Relaxed structures from a DFT study of interstitial Cr at the 90° Shockley partial in Si (Fd-3m)

They can include metastable forms and reference structures, such as a clean host or a free molecule. Learned potentials proposed many of the starting structures, and made any amorphous part.

The defect in the dipole's cell (CrSi576, net moment 4 μB), relaxed in r2SCAN:
577
Lattice="18.8602 -18.9094 0.0129 21.0645 18.9094 -0.0214 0 0 15.3992" pbc="T T T"
Si 19.642 -16.151 0.025
Si 21.83 -15.351 0.024
Si 15.074 -12.995 0.021
Si 21.738 -12.995 0.016
Si 17.295 -12.201 0.022
Si 23.922 -12.168 0.013
Si 10.553 -9.869 0.023
Si 17.264 -9.836 0.016
Si 23.894 -9.829 0.007
Si 19.49 -9.053 0.013
Si 19.521 -6.692 0.011
Si 28.322 -5.961 0.014
Si 8.261 -5.884 0.013
Si 15.072 -5.896 0.007
Si 21.749 -5.903 0.006
Si 28.349 -3.626 0.009
Si 8.188 -3.511 0.002
Si 15.171 -3.53 0.005
Si 21.855 -3.544 0.006
Si 3.683 -2.758 0.022
Si 17.444 -2.756 0.004
Si 17.742 -0.407 0.011
Si 1.093 0.397 0.033
Si 20.263 2.747 0.004
Si 34.016 2.71 0.024
Si 7.343 2.789 0.003
Si 13.748 2.894 0.016
Si 29.343 3.427 0.036
Si 22.513 3.543 0.003
Si 15.957 3.605 0.005
Si 36.225 3.551 0.013
Si 29.368 5.825 0.02
Si 16.018 5.94 0.007
Si 22.62 5.901 0.002
Si 31.616 6.637 0.011
Si 18.228 6.711 0.001
Si 24.865 6.677 0.005
Si 24.895 9.044 0.003
Si 18.249 9.057 0.002
Si 13.849 9.825 0.02
Si 20.458 9.848 -0.003
Si 27.131 9.827 0.015
Si 13.824 12.157 0.048
Si 20.424 12.203 -0.005
Si 27.105 12.203 0.003
Si 16.016 12.949 -0.012
Si 22.633 12.994 -0.004
Si 22.54 15.353 -0.005
Si 18.096 16.134 -0.005
Si 30.548 -2.902 0.113
Si 3.356 -0.399 0.084
Si 7.634 0.427 0.074
Si 13.352 0.612 0.263
Si 31.075 -0.666 0.495
Si 11.139 0.616 1.256
Si 33.196 -0.592 1.62
Si 11.722 -3.425 1.808
Si 10.581 2.867 1.76
Si 18.426 -12.988 1.944
Si 25.026 -12.962 1.924
Si 13.902 -12.255 1.946
Si 20.633 -12.199 1.94
Si 13.896 -9.862 1.934
Si 20.599 -9.843 1.935
Si 27.187 -9.824 1.905
Si 16.136 -9.062 1.943
Si 29.405 -9.101 1.923
Si 9.434 -9.042 1.947
Si 22.807 -9.045 1.934
Si 29.397 -6.783 1.926
Si 16.169 -6.686 1.943
Si 22.834 -6.695 1.931
Si 9.437 -6.637 1.933
Si 18.416 -5.907 1.937
Si 25.049 -5.917 1.922
Si 11.689 -5.824 1.872
Si 25.138 -3.564 1.924
Si 18.52 -3.543 1.939
Si 33.714 -2.856 1.908
Si 20.772 -2.752 1.927
Si 27.357 -2.804 1.947
Si 14.059 -2.701 1.909
Si 21.049 -0.4 1.909
Si 27.601 -0.445 1.89
Si 23.321 0.389 1.856
Si 37.731 0.407 1.907
Si 23.624 2.738 1.915
Si 4.078 2.759 1.938
Si 16.97 2.755 1.935
Si 19.196 3.547 1.931
Si 25.918 3.489 1.909
Si 6.229 3.605 1.907
Si 12.715 3.73 1.921
Si 32.729 5.79 1.936
Si 19.299 5.902 1.927
Si 25.992 5.866 1.918
Si 12.738 6.037 1.929
Si 14.952 6.739 1.932
Si 21.524 6.697 1.926
Si 8.344 6.763 1.862
Si 28.27 9.027 1.938
Si 14.956 9.066 1.94
Si 21.557 9.057 1.925
Si 17.154 9.849 1.926
Si 23.783 9.845 1.926
Si 17.117 12.192 1.922
Si 23.757 12.21 1.925
Si 19.312 12.985 1.92
Si 25.981 13.008 1.928
Si 19.218 15.335 1.911
Si 21.402 16.142 1.918
Si 21.098 18.502 1.928
Si 16.325 -16.144 1.951
Si 18.527 -15.345 1.952
Si 31.587 -6.011 2.009
Si 4.836 -3.535 1.952
Si 7.059 -2.707 1.959
Si 14.532 -0.373 2.009
Si 4.484 0.413 2.006
Si 16.75 0.401 1.959
Si 30.402 2.632 2.022
Si 32.753 3.365 1.957
Si 28.254 6.626 1.957
Si 31.557 -3.687 2.056
Si 6.796 -0.34 2.11
Si 29.822 0.308 2.216
Si 11.237 -0.342 3.464
Cr 32.062 0.34 3.621
Si 9.472 3.682 3.696
Si 26.09 -9.075 3.837
Si 26.091 -6.748 3.847
Si 12.794 -6.632 3.827
Si 21.849 -3.55 3.849
Si 34.806 -3.593 3.849
Si 24.075 -2.762 3.843
Si 10.661 -2.649 3.755
Si 24.29 -0.407 3.819
Si 36.693 -0.438 3.818
Si 26.504 0.377 3.768
Si 34.482 0.384 3.819
Si 13.688 2.782 3.827
Si 22.526 3.54 3.84
Si 22.631 5.904 3.845
Si 9.453 6.006 3.764
Si 24.878 6.683 3.841
Si 18.238 9.04 3.847
Si 24.912 9.059 3.845
Si 20.415 12.194 3.847
Si 27.148 12.251 3.848
Si 16.019 12.969 3.849
Si 22.622 12.984 3.847
Si 22.522 15.341 3.844
Si 18.118 16.119 3.841
Si 19.65 -16.146 3.877
Si 21.836 -15.343 3.875
Si 15.077 -12.999 3.866
Si 21.737 -12.993 3.865
Si 17.299 -12.206 3.868
Si 23.929 -12.197 3.859
Si 10.549 -9.872 3.867
Si 23.891 -9.854 3.855
Si 17.268 -9.844 3.863
Si 19.492 -9.058 3.86
Si 12.778 -9.032 3.851
Si 19.524 -6.699 3.857
Si 28.307 -6.052 3.85
Si 15.056 -5.87 3.865
Si 21.747 -5.905 3.854
Si 8.324 -5.804 3.866
Si 28.327 -3.747 3.857
Si 15.129 -3.493 3.87
Si 8.313 -3.389 3.857
Si 3.658 -2.767 3.868
Si 17.423 -2.743 3.865
Si 3.34 -0.406 3.876
Si 17.725 -0.394 3.919
Si 1.109 0.404 3.856
Si 13.434 0.425 3.901
Si 19.996 0.397 3.867
Si 20.274 2.748 3.852
Si 26.985 2.701 3.872
Si 34.009 2.72 3.89
Si 7.298 2.891 3.859
Si 36.23 3.549 3.853
Si 15.905 3.554 3.855
Si 29.36 5.814 3.909
Si 15.996 5.906 3.856
Si 31.611 6.633 3.861
Si 18.21 6.69 3.85
Si 11.646 6.772 3.85
Si 11.642 9.092 3.855
Si 13.859 9.819 3.871
Si 20.447 9.838 3.85
Si 27.152 9.859 3.854
Si 13.843 12.143 3.897
Si 30.469 -2.902 4.013
Si 29.326 3.412 3.967
Si 7.708 0.602 4.126
Si 29.872 -0.672 4.534
Si 9.911 0.607 5.126
Si 27.667 -0.606 5.521
Si 10.449 2.85 5.629
Si 11.712 -3.434 5.74
Si 37.748 0.404 5.746
Si 8.361 6.747 5.714
Si 16.311 -16.152 5.8
Si 18.517 -15.354 5.803
Si 18.42 -12.995 5.797
Si 25.027 -12.945 5.797
Si 13.943 -12.204 5.791
Si 20.628 -12.206 5.792
Si 20.591 -9.851 5.788
Si 13.917 -9.829 5.775
Si 27.199 -9.829 5.758
Si 22.799 -9.06 5.78
Si 29.405 -9.065 5.791
Si 9.431 -9.047 5.793
Si 16.153 -9.047 5.785
Si 16.182 -6.68 5.78
Si 22.819 -6.713 5.78
Si 29.405 -6.742 5.797
Si 9.435 -6.646 5.788
Si 31.612 -6.001 5.835
Si 18.426 -5.905 5.781
Si 25.03 -5.944 5.772
Si 11.682 -5.832 5.766
Si 4.821 -3.552 5.784
Si 25.091 -3.607 5.773
Si 18.533 -3.547 5.778
Si 27.304 -2.898 5.761
Si 20.782 -2.751 5.776
Si 33.734 -2.794 5.778
Si 7.03 -2.709 5.774
Si 14.019 -2.695 5.818
Si 21.061 -0.401 5.786
Si 33.498 -0.433 5.766
Si 4.323 0.407 5.828
Si 16.591 0.407 5.843
Si 23.297 0.404 5.765
Si 16.957 2.749 5.782
Si 4.083 2.772 5.787
Si 23.6 2.753 5.776
Si 19.192 3.54 5.774
Si 25.873 3.529 5.777
Si 32.853 3.528 5.813
Si 6.24 3.629 5.803
Si 12.662 3.583 5.754
Si 12.707 5.928 5.76
Si 19.298 5.899 5.774
Si 25.974 5.894 5.777
Si 32.781 5.895 5.791
Si 14.919 6.696 5.781
Si 21.526 6.688 5.771
Si 28.231 6.661 5.805
Si 14.939 9.036 5.792
Si 21.557 9.048 5.772
Si 28.26 9.048 5.786
Si 17.145 9.822 5.771
Si 23.783 9.833 5.772
Si 17.119 12.166 5.764
Si 23.753 12.198 5.769
Si 19.309 12.982 5.774
Si 25.974 12.993 5.771
Si 19.221 15.337 5.775
Si 21.409 16.144 5.773
Si 21.138 18.511 5.772
Si 31.602 -3.675 5.887
Si 6.531 -0.375 5.886
Si 14.269 -0.334 5.946
Si 30.624 2.689 5.89
Si 31.237 0.382 6.152
Si 9.817 -0.374 7.311
Si 26.759 0.339 7.537
Si 10.41 -2.682 7.598
Si 24.442 -0.41 7.632
Si 9.468 3.674 7.588
Si 9.445 5.996 7.641
Si 19.65 -16.149 7.728
Si 21.836 -15.347 7.725
Si 15.075 -12.993 7.721
Si 21.744 -12.99 7.717
Si 17.297 -12.2 7.722
Si 23.928 -12.161 7.713
Si 10.549 -9.857 7.724
Si 17.265 -9.836 7.715
Si 23.903 -9.819 7.708
Si 19.49 -9.052 7.712
Si 12.786 -9.05 7.702
Si 26.11 -9.038 7.683
Si 12.816 -6.665 7.678
Si 19.52 -6.691 7.711
Si 26.132 -6.698 7.696
Si 8.261 -5.883 7.712
Si 15.072 -5.895 7.707
Si 21.748 -5.902 7.706
Si 28.345 -5.931 7.715
Si 28.393 -3.585 7.722
Si 34.816 -3.637 7.687
Si 8.187 -3.51 7.701
Si 15.169 -3.529 7.704
Si 21.852 -3.543 7.705
Si 3.683 -2.759 7.724
Si 17.443 -2.755 7.703
Si 24.087 -2.754 7.695
Si 17.74 -0.406 7.711
Si 36.727 -0.41 7.677
Si 19.978 0.399 7.692
Si 34.514 0.384 7.668
Si 20.261 2.749 7.703
Si 27.021 2.699 7.665
Si 34.016 2.718 7.732
Si 7.343 2.789 7.704
Si 13.748 2.894 7.715
Si 29.326 3.445 7.746
Si 22.511 3.544 7.703
Si 15.957 3.605 7.704
Si 36.23 3.552 7.714
Si 29.361 5.839 7.722
Si 16.019 5.94 7.705
Si 22.619 5.903 7.702
Si 11.649 6.738 7.68
Si 18.229 6.713 7.7
Si 24.864 6.678 7.705
Si 31.608 6.655 7.711
Si 24.894 9.045 7.703
Si 11.647 9.059 7.687
Si 18.249 9.06 7.701
Si 13.853 9.822 7.719
Si 20.459 9.847 7.699
Si 27.13 9.828 7.713
Si 13.831 12.153 7.749
Si 20.425 12.201 7.699
Si 27.105 12.204 7.702
Si 16.025 12.938 7.688
Si 22.634 12.992 7.698
Si 22.54 15.351 7.698
Si 18.109 16.134 7.695
Si 30.609 -2.853 7.839
Si 3.366 -0.398 7.794
Si 1.109 0.4 7.752
Si 7.633 0.427 7.775
Si 13.352 0.612 7.963
Si 31.159 -0.613 8.345
Si 11.139 0.615 8.955
Si 33.336 -0.608 9.404
Si 11.722 -3.423 9.507
Si 10.582 2.866 9.46
Si 18.426 -12.988 9.643
Si 25.028 -12.961 9.624
Si 13.899 -12.253 9.644
Si 20.633 -12.198 9.639
Si 13.895 -9.861 9.634
Si 20.6 -9.842 9.634
Si 27.189 -9.822 9.604
Si 16.134 -9.062 9.642
Si 29.407 -9.099 9.621
Si 9.431 -9.036 9.649
Si 22.808 -9.043 9.633
Si 29.402 -6.78 9.625
Si 16.168 -6.685 9.642
Si 22.836 -6.693 9.629
Si 9.436 -6.633 9.634
Si 18.415 -5.907 9.637
Si 25.051 -5.911 9.62
Si 11.689 -5.822 9.572
Si 25.141 -3.559 9.62
Si 18.518 -3.543 9.638
Si 33.752 -2.898 9.628
Si 20.769 -2.751 9.626
Si 27.358 -2.787 9.645
Si 14.06 -2.7 9.609
Si 21.046 -0.4 9.61
Si 27.603 -0.429 9.567
Si 23.317 0.391 9.561
Si 37.716 0.402 9.626
Si 23.62 2.74 9.616
Si 4.081 2.759 9.64
Si 16.97 2.756 9.635
Si 32.732 3.392 9.643
Si 19.196 3.548 9.631
Si 25.913 3.492 9.615
Si 6.231 3.607 9.608
Si 12.716 3.728 9.62
Si 32.721 5.807 9.629
Si 19.299 5.903 9.627
Si 25.989 5.869 9.62
Si 12.739 6.035 9.628
Si 14.954 6.736 9.631
Si 21.524 6.696 9.627
Si 8.345 6.765 9.561
Si 28.267 9.034 9.639
Si 14.958 9.063 9.64
Si 21.558 9.056 9.627
Si 17.156 9.847 9.628
Si 23.783 9.845 9.627
Si 17.12 12.189 9.628
Si 23.757 12.209 9.626
Si 19.312 12.988 9.624
Si 25.981 13.007 9.629
Si 19.214 15.339 9.621
Si 21.4 16.142 9.621
Si 21.088 18.501 9.635
Si 16.328 -16.146 9.65
Si 18.529 -15.345 9.651
Si 31.595 -6.017 9.709
Si 4.836 -3.536 9.653
Si 7.06 -2.707 9.66
Si 14.533 -0.373 9.709
Si 4.489 0.413 9.713
Si 16.751 0.402 9.66
Si 30.382 2.65 9.722
Si 28.249 6.636 9.659
Si 31.579 -3.693 9.773
Si 6.8 -0.34 9.813
Si 29.798 0.341 9.972
Si 11.238 -0.342 11.163
Si 34.258 0.339 11.401
Si 9.472 3.681 11.396
Si 26.09 -9.074 11.536
Si 26.092 -6.747 11.544
Si 12.794 -6.631 11.527
Si 28.307 -6.046 11.545
Si 28.33 -3.739 11.55
Si 21.847 -3.551 11.546
Si 24.072 -2.76 11.539
Si 10.662 -2.648 11.456
Si 24.297 -0.406 11.518
Si 36.568 -0.416 11.494
Si 26.516 0.367 11.469
Si 33.988 2.705 11.538
Si 13.689 2.782 11.527
Si 22.527 3.539 11.544
Si 36.212 3.532 11.543
Si 22.632 5.903 11.547
Si 9.453 6.005 11.463
Si 24.878 6.682 11.545
Si 11.645 6.77 11.549
Si 18.239 9.039 11.55
Si 24.913 9.058 11.547
Si 27.148 12.252 11.55
Si 22.621 12.985 11.549
Si 22.52 15.341 11.546
Si 18.106 16.145 11.542
Si 19.648 -16.148 11.576
Si 21.834 -15.344 11.574
Si 15.067 -13.011 11.564
Si 21.736 -12.994 11.565
Si 17.29 -12.214 11.565
Si 23.928 -12.197 11.558
Si 10.549 -9.868 11.567
Si 23.891 -9.854 11.554
Si 17.264 -9.849 11.561
Si 19.489 -9.061 11.558
Si 12.778 -9.03 11.551
Si 19.522 -6.701 11.556
Si 15.056 -5.869 11.565
Si 21.745 -5.906 11.552
Si 8.324 -5.803 11.569
Si 34.813 -3.61 11.583
Si 15.13 -3.492 11.57
Si 8.313 -3.389 11.558
Si 3.656 -2.768 11.569
Si 17.423 -2.743 11.565
Si 3.335 -0.407 11.578
Si 17.727 -0.393 11.621
Si 1.099 0.402 11.56
Si 13.434 0.425 11.601
Si 19.998 0.396 11.571
Si 20.275 2.748 11.553
Si 26.986 2.697 11.572
Si 7.299 2.891 11.559
Si 15.905 3.553 11.555
Si 29.356 5.825 11.61
Si 15.996 5.905 11.557
Si 31.609 6.638 11.561
Si 18.211 6.689 11.551
Si 11.64 9.089 11.553
Si 13.859 9.811 11.571
Si 20.447 9.838 11.552
Si 27.152 9.861 11.557
Si 13.843 12.132 11.598
Si 20.414 12.195 11.55
Si 16.019 12.956 11.56
Si 30.464 -2.879 11.7
Si 29.32 3.428 11.668
Si 7.712 0.601 11.827
Si 29.897 -0.625 12.158
Si 9.914 0.607 12.827
Si 27.704 -0.623 13.208
Si 10.45 2.851 13.329
Si 11.712 -3.435 13.441
Si 33.411 -0.423 13.425
Si 37.681 0.391 13.426
Si 8.358 6.744 13.412
Si 16.298 -16.157 13.496
Si 18.507 -15.359 13.499
Si 18.413 -13 13.494
Si 25.025 -12.947 13.496
Si 13.942 -12.207 13.489
Si 20.622 -12.21 13.491
Si 20.587 -9.855 13.486
Si 13.917 -9.831 13.474
Si 27.194 -9.834 13.456
Si 22.795 -9.064 13.478
Si 29.4 -9.071 13.488
Si 9.432 -9.049 13.495
Si 16.152 -9.048 13.484
Si 29.395 -6.75 13.493
Si 16.182 -6.681 13.479
Si 22.815 -6.717 13.478
Si 9.436 -6.647 13.49
Si 31.601 -6.011 13.528
Si 18.427 -5.906 13.48
Si 25.025 -5.949 13.469
Si 11.683 -5.832 13.466
Si 4.821 -3.552 13.483
Si 25.082 -3.612 13.466
Si 18.535 -3.547 13.478
Si 27.289 -2.904 13.45
Si 20.785 -2.752 13.476
Si 33.696 -2.787 13.484
Si 7.03 -2.709 13.473
Si 14.02 -2.695 13.518
Si 21.069 -0.402 13.488
Si 4.324 0.407 13.525
Si 16.592 0.407 13.544
Si 23.31 0.401 13.469
Si 16.957 2.749 13.483
Si 4.081 2.771 13.486
Si 23.605 2.751 13.479
Si 19.192 3.539 13.474
Si 25.88 3.523 13.48
Si 32.857 3.51 13.494
Si 6.238 3.627 13.502
Si 12.663 3.584 13.454
Si 12.706 5.928 13.46
Si 19.298 5.898 13.475
Si 25.977 5.89 13.479
Si 32.785 5.882 13.481
Si 14.918 6.695 13.481
Si 21.526 6.687 13.472
Si 28.233 6.663 13.509
Si 14.938 9.034 13.495
Si 21.557 9.048 13.472
Si 28.261 9.048 13.488
Si 17.145 9.819 13.475
Si 23.783 9.833 13.473
Si 17.118 12.162 13.473
Si 23.753 12.198 13.469
Si 19.304 12.989 13.473
Si 25.974 12.993 13.472
Si 19.212 15.347 13.471
Si 21.401 16.146 13.472
Si 21.094 18.508 13.458
Si 31.575 -3.692 13.572
Si 6.532 -0.375 13.585
Si 14.269 -0.334 13.647
Si 30.632 2.682 13.567
Si 31.208 0.37 13.778
Si 9.818 -0.374 15.011
Si 26.791 0.323 15.23
Si 10.411 -2.682 15.298
Si 24.462 -0.415 15.336
Si 34.476 0.376 15.338
Si 9.467 3.674 15.288
Si 9.444 5.996 15.34
Si 12.788 -9.053 15.401
Si 26.1 -9.053 15.382
Si 12.816 -6.667 15.377
Si 26.114 -6.718 15.394
Si 34.795 -3.623 15.386
Si 24.09 -2.757 15.394
Si 36.694 -0.413 15.384
Si 19.981 0.398 15.391
Si 27.034 2.686 15.365
Si 11.648 6.738 15.38
Si 11.644 9.06 15.386
